Relaxed structures: F-43m AlAs(110) on R-3 ZnSnF6(01-12)

5 cells of AlAs(110) on 4 of ZnSnF6(01-12), with [001] along [01-1-1]; the film is strained by −0.2% and −3.2% in the plane and +1.4% along its normal. The learned potential PET-MAD placed the film on the substrate, for up to three pairs of terminations. DFT then relaxed up to 6 Å on each side of the interface, with the rest of the substrate held and the rest of the film rigid, and the same atoms of each slab alone.

The strained slab of F-43m AlAs(110) alone (45 Al and 45 As atoms), relaxed in r2SCAN+rVV10:
90
Lattice="0 5.4848 0 -20.0002 0 0 0 0 30.24" pbc="T T F"
As -18.706 5.46 6.752
As -14.706 5.46 6.752
As -10.706 5.46 6.752
As -6.706 5.46 6.752
As -2.706 5.46 6.752
Al -16.706 1.128 7.434
Al -12.706 1.128 7.435
Al -8.706 1.128 7.434
Al -4.706 1.128 7.434
Al -0.706 1.128 7.434
Al -18.706 4.312 8.928
Al -14.706 4.312 8.928
Al -10.706 4.312 8.928
Al -6.705 4.311 8.927
Al -2.705 4.312 8.928
As -16.706 2.915 9.05
As -12.706 2.915 9.05
As -8.705 2.915 9.049
As -4.705 2.915 9.05
As -0.705 2.915 9.05
As -18.705 0.139 11.029
As -14.705 0.139 11.029
As -10.705 0.139 11.029
As -6.705 0.139 11.029
As -2.705 0.139 11.029
Al -16.705 1.536 11.079
Al -12.705 1.536 11.079
Al -8.705 1.536 11.079
Al -4.705 1.536 11.079
Al -0.705 1.536 11.079
As -16.705 2.91 13.086
As -12.705 2.91 13.086
As -8.705 2.91 13.086
As -4.705 2.91 13.086
As -0.705 2.91 13.086
Al -18.706 4.294 13.087
Al -14.705 4.294 13.087
Al -10.705 4.294 13.087
Al -6.705 4.294 13.087
Al -2.705 4.294 13.087
As -18.705 0.167 15.119
As -14.705 0.167 15.119
As -10.705 0.167 15.119
As -6.705 0.167 15.119
As -2.705 0.167 15.119
Al -16.706 1.552 15.119
Al -12.705 1.552 15.119
Al -8.705 1.552 15.119
Al -4.705 1.552 15.119
Al -0.705 1.552 15.119
As -16.705 2.91 17.151
As -12.705 2.91 17.151
As -8.705 2.91 17.151
As -4.705 2.91 17.151
As -0.705 2.91 17.151
Al -18.706 4.294 17.151
Al -14.705 4.294 17.151
Al -10.705 4.294 17.151
Al -6.705 4.294 17.151
Al -2.705 4.294 17.151
As -18.706 0.138 19.203
As -14.706 0.138 19.203
As -10.706 0.138 19.203
As -6.705 0.138 19.203
As -2.706 0.138 19.203
Al -16.705 1.534 19.156
Al -12.705 1.534 19.156
Al -8.705 1.534 19.156
Al -4.705 1.534 19.156
Al -0.705 1.534 19.156
As -16.707 2.913 21.179
As -12.707 2.913 21.179
As -8.707 2.913 21.179
As -4.707 2.913 21.179
As -0.707 2.913 21.179
Al -18.706 4.309 21.31
Al -14.706 4.309 21.31
Al -10.706 4.309 21.31
Al -6.706 4.309 21.31
Al -2.706 4.309 21.31
Al -16.709 1.116 22.789
Al -12.709 1.116 22.789
Al -8.709 1.116 22.789
Al -4.709 1.116 22.789
Al -0.709 1.116 22.789
As -18.709 5.455 23.478
As -14.709 5.455 23.478
As -10.709 5.455 23.478
As -6.709 5.455 23.478
As -2.709 5.455 23.478
